Relaxed surfaces of MgGa2SiAs4 (I-42m)

Miller indices refer to the conventional cell with roughly a = 5.8 Å, c = 11.2 Å. A slab's termination, or an adsorbate's site, needn't be the most stable one. Unless it was free, the lattice is the bulk crystal's, which may come from another functional.

A (110) slab (12 As, 6 Ga, 3 Mg and 3 Si atoms), relaxed in r2SCAN with the first 8 atoms held:
24
Lattice="6.8933 0 0 -2.0659 6.5764 0 0 0 24.6481" pbc="T T F"
As 5.774 0.822 11.239
Ga 3.447 0 11.37
Ga -1.033 3.288 11.37
As 1.294 4.11 11.5
Mg 0 0 13.409
As 2.403 0.928 13.409
Si 2.414 3.288 13.409
As 4.663 4.005 13.409
As 1.345 4.073 6.81
As 5.901 0.728 7.267
Ga -0.657 3.169 7.746
Ga 1.608 6.254 7.746
Mg 2.319 3.358 9.175
Si 6.885 0.006 9.299
As 2.231 0.773 9.362
As 4.758 4.217 9.362
As 1.284 4.117 15.303
Ga 3.422 0.003 15.479
Ga 5.85 3.311 15.479
As 5.768 0.826 15.658
Si -1.692 6.302 17.027
Mg 2.687 3.087 17.173
As 2.4 0.553 17.663
As 5.019 4.121 17.663

A (102) slab (24 As, 12 Ga, 6 Mg and 6 Si atoms), relaxed in r2SCAN:
48
Lattice="5.7686 0 0 0 16.0195 0 0 0 24.4544" pbc="T T F"
As 4.042 12.041 6.822
As 4.602 8.132 6.89
As 4.529 3.748 7.126
As 4.343 15.803 7.16
Mg 3.259 5.993 7.515
Ga 3.198 9.886 7.674
Ga 3.182 1.861 7.788
Si 3.161 13.902 7.773
Mg 5.641 11.867 8.963
Ga 5.587 7.827 9.107
Si 5.676 3.868 9.153
As 1.269 5.802 9.194
Ga 5.726 15.881 9.248
As 1.273 1.917 9.257
As 1.384 9.783 9.312
As 1.43 13.917 9.284
As 4.368 3.875 11.144
As 4.12 7.842 11.124
Ga 2.759 5.77 11.198
Si 2.787 9.792 11.219
As 4.183 11.714 11.166
Mg 2.838 1.798 11.336
As 4.341 15.707 11.292
Ga 2.824 13.76 11.354
Mg 5.722 7.691 13.118
Ga 5.708 11.748 13.1
As 1.457 9.801 13.162
Si 5.671 15.716 13.235
As 1.236 1.647 13.331
Ga 5.644 3.719 13.256
As 1.484 5.613 13.311
As 1.298 13.794 13.289
As 4.269 15.725 15.142
As 4.157 7.571 15.198
Ga 2.842 9.626 15.207
As 4.314 11.591 15.17
Ga 2.703 1.661 15.348
As 4.153 3.686 15.261
Si 2.792 5.62 15.301
Mg 2.757 13.641 15.492
Ga 0.297 7.627 16.666
Si 0.277 11.606 16.681
Ga 0.313 15.622 16.781
Mg 0.375 3.495 16.939
As 1.644 5.74 17.329
As 1.458 9.705 17.295
As 1.718 1.356 17.564
As 1.158 13.467 17.633

A (001) slab (12 As, 6 Ga, 3 Mg and 3 Si atoms), relaxed in r2SCAN:
24
Lattice="5.7686 0 0 0 5.7686 0 0 0 30.9907" pbc="T T F"
As 1.765 1.437 8.413
Ga 0 2.884 8.375
As 4.003 4.332 8.413
Mg 0 0 9.848
Si 2.884 2.884 9.962
As 4.25 1.523 11.327
As 1.519 4.245 11.327
Ga 2.884 0 12.717
Ga 0 2.884 12.721
As 1.352 1.352 14.109
As 4.416 4.417 14.109
Si 0 0 15.495
Mg 2.884 2.884 15.495
As 4.416 1.352 16.881
As 1.352 4.417 16.881
Ga 2.884 0 18.274
Ga 0 2.884 18.27
As 1.519 1.523 19.664
As 4.25 4.245 19.664
Si 2.884 2.884 21.029
Mg 0 0 21.143
As 4.003 1.437 22.578
Ga 0 2.884 22.615
As 1.765 4.332 22.578

A (103) slab (32 As, 16 Ga, 8 Mg and 8 Si atoms), relaxed in r2SCAN with the first 22 atoms held:
64
Lattice="10.6804 0 0 3.1157 11.1085 0 0 0 26.7886" pbc="T T F"
As 4.96 3.006 11.497
As 6.518 8.561 11.497
Mg 7.34 3.932 11.836
Mg 8.898 9.487 11.836
As 8.891 1.904 12.175
As 10.449 7.458 12.175
Ga 11.123 2.872 12.615
Ga 12.68 8.426 12.615
As 2.044 1.02 12.955
As 3.602 6.575 12.955
Si 4.225 1.811 13.394
Si 5.782 7.365 13.394
As 5.676 0.002 13.833
As 7.234 5.556 13.833
Ga 8.007 0.75 14.174
Ga 9.565 6.304 14.174
As 10.967 4.317 14.614
As 12.525 9.871 14.614
Mg 2.667 5.243 14.953
Mg 4.225 10.797 14.953
As 4.218 3.214 15.292
As 5.776 8.769 15.292
As 7.464 8.274 7.52
As 5.521 3.601 7.807
As 9.302 1.57 8.135
Si 5.633 9.529 8.107
As 11.307 7.177 8.223
Ga 9.643 8.937 8.443
Ga 7.859 3.489 8.513
Mg 3.132 8.062 8.647
As 4.648 5.711 8.918
As 2.823 0.57 8.973
Mg 0.902 2.355 8.953
Ga 5.019 1.705 9.424
Ga 6.658 6.993 9.542
As 9.732 10.923 9.821
As 8.417 5.344 9.932
Si 8.855 0.535 10.214
Si 10.631 6.132 10.215
As 2.741 9.775 10.64
As 1.295 4.238 10.675
Ga 3.628 4.996 11.045
Ga 5.051 10.552 11.077
Ga 8.037 9.718 15.707
Ga 6.404 4.217 15.752
As 8.044 2.373 16.116
As 9.581 7.842 16.129
Si 10.219 3.224 16.6
Si 11.743 8.746 16.552
As 2.546 6.959 16.848
As 1.082 1.415 16.98
Ga 4.893 7.489 17.264
Ga 3.436 2.153 17.36
As 4.727 0.035 17.801
Mg 7.259 0.609 17.803
As 5.905 5.335 17.898
Mg 8.508 6.525 18.169
Ga 1.898 5.153 18.286
Ga 3.43 10.685 18.348
As 10.248 4.47 18.603
As 11.855 9.844 18.627
Si 7.121 9.115 18.71
As 3.982 4.017 18.983
As 4.906 8.991 19.297
